Relaxed structures: Ge/Si0.71875Ge0.15625Sn0.125 on Si0.1875Ge0.8125(110)

Each layer is strained to the substrate's lattice, and an alloy is one quasirandom cell.

Bulk Si0.71875Ge0.15625Sn0.125, strained in its (110) plane (5 Ge, 23 Si and 4 Sn atoms), relaxed in r2SCAN+rVV10:
32
Lattice="7.9323 0 0 0 11.218 0 0 0 7.9074" pbc="T T T"
Si 3.922 11.081 0.901
Si 1.958 4.211 0.994
Si 5.959 4.462 0.967
Si 3.902 5.65 1.009
Si 0.054 5.666 0.988
Si 1.97 9.741 0.978
Si 0.053 11.162 1.027
Si 5.967 9.885 1.083
Sn 3.856 1.353 2.936
Si 1.867 2.869 2.93
Si 0.02 7.067 2.932
Si 3.943 7.071 2.935
Si 5.948 8.428 2.946
Si 0.135 1.32 2.955
Sn 6.075 2.905 2.954
Si 1.982 8.412 2.954
Si 5.992 9.853 4.842
Ge 1.961 4.158 4.943
Ge 0.035 5.69 4.945
Ge 3.923 5.668 4.921
Si 1.948 9.711 4.95
Si 0.059 11.164 4.899
Si 5.958 4.411 4.966
Ge 3.92 11.088 5.032
Ge 0.101 1.292 6.924
Sn 5.923 2.815 6.935
Si 3.83 6.973 6.947
Si 1.963 8.395 6.929
Sn 5.974 8.386 6.931
Si 3.854 1.3 6.955
Si 1.997 2.771 6.959
Si 0.141 6.966 6.954

A superlattice of the two layers (74 Ge, 46 Si and 8 Sn atoms), relaxed in r2SCAN:
128
Lattice="7.9323 0 0 0 11.218 0 0 0 31.8512" pbc="T T T"
Ge 0.036 0.004 1.001
Ge 3.919 0.037 1.025
Ge 1.993 4.116 0.959
Ge 0.049 5.595 0.996
Ge 3.92 5.624 0.969
Ge 1.988 9.762 0.984
Ge 5.943 4.271 1.103
Ge 5.935 9.898 1.087
Ge 0.011 1.415 3.005
Ge 3.955 1.414 3.037
Ge 1.986 2.823 3.031
Ge 0.014 7.009 3.001
Ge 3.949 7.008 2.998
Ge 1.983 8.428 3.027
Ge 5.946 8.419 3.025
Ge 5.947 2.824 3.053
Ge 3.974 0.008 5.03
Ge 7.924 0.016 5.019
Ge 1.98 4.225 5.029
Ge 3.971 5.624 5.021
Ge 7.925 5.628 5.022
Ge 1.981 9.831 5.026
Ge 5.951 9.802 5.041
Ge 5.95 4.205 5.055
Ge 3.967 1.405 7.033
Ge 7.93 1.404 7.037
Ge 1.982 2.819 7.034
Ge 0.001 7.017 7.033
Ge 3.965 7.018 7.033
Ge 1.981 8.43 7.03
Ge 5.949 2.818 7.054
Ge 5.95 8.426 7.053
Ge 3.964 0.006 9.035
Ge 5.95 4.222 9.044
Ge 0.004 5.629 9.044
Ge 3.962 5.629 9.05
Ge 1.981 9.813 9.046
Ge 0.002 0.011 9.052
Ge 1.982 4.21 9.05
Ge 5.95 9.817 9.059
Ge 3.968 1.407 11.028
Ge 5.948 2.818 11.032
Ge 7.93 1.407 11.063
Ge 1.985 2.815 11.06
Ge 0.003 7.012 11.061
Ge 3.964 7.015 11.069
Ge 1.982 8.433 11.064
Ge 5.951 8.428 11.07
Ge 3.971 0.042 13.043
Ge 5.944 4.188 13.04
Ge 7.927 0.033 13.09
Ge 1.989 4.191 13.083
Ge -0.001 5.598 13.057
Ge 3.968 5.617 13.081
Ge 1.987 9.845 13.064
Ge 5.945 9.826 13.077
Ge 0.015 7.01 15.047
Ge 0 1.399 15.135
Ge 3.967 1.391 15.082
Ge 1.983 2.837 15.133
Ge 5.949 2.841 15.073
Ge 3.953 7.011 15.099
Ge 1.974 8.432 15.056
Ge 5.963 8.419 15.08
Si 5.963 4.379 16.909
Si 3.965 11.053 16.91
Si 0.007 5.674 17.026
Si 1.97 9.787 17.025
Si 5.978 9.8 17.035
Si 1.95 4.289 17.068
Si 3.946 5.632 17.073
Si 0.022 11.162 17.063
Sn 3.858 1.337 18.941
Si 1.862 2.86 18.942
Sn 6.075 2.887 18.95
Si 0.127 1.305 18.994
Si 0.007 7.063 18.965
Si 3.959 7.067 18.972
Si 1.982 8.405 18.967
Si 5.952 8.421 18.961
Si 5.99 9.861 20.844
Ge 3.919 5.66 20.946
Si 0.066 11.153 20.927
Ge 1.964 4.14 20.962
Si 5.957 4.406 20.96
Ge 0.04 5.677 20.966
Si 1.948 9.691 20.971
Ge 3.911 11.083 21.05
Ge 0.104 1.286 22.941
Sn 5.923 2.807 22.935
Si 1.964 8.382 22.95
Sn 5.972 8.38 22.928
Si 3.853 1.294 22.975
Si 1.998 2.763 22.976
Si 0.138 6.956 22.972
Si 3.831 6.963 22.967
Si 3.924 11.08 24.832
Si 1.959 4.204 24.908
Si 5.959 4.439 24.892
Si 3.907 5.635 24.925
Si 0.05 5.651 24.909
Si 1.972 9.738 24.896
Si 0.052 11.154 24.94
Si 5.966 9.88 24.99
Si 1.864 2.861 26.837
Si 0.019 7.063 26.839
Si 3.946 7.064 26.834
Si 5.948 8.418 26.848
Si 0.136 1.311 26.862
Sn 3.853 1.342 26.883
Sn 6.075 2.897 26.9
Si 1.984 8.398 26.858
Si 5.997 9.838 28.743
Ge 1.957 4.17 28.833
Ge 3.922 5.666 28.813
Si 0.064 11.137 28.785
Si 5.964 4.429 28.906
Ge 0.038 5.708 28.862
Si 1.943 9.679 28.859
Ge 3.917 11.049 28.971
Ge 0.104 1.295 30.768
Si 2 2.744 30.802
Sn 5.927 2.791 30.842
Si 3.841 6.973 30.827
Si 1.969 8.378 30.847
Sn 5.965 8.388 30.84
Si 3.854 1.311 30.854
Si 0.127 6.962 30.889
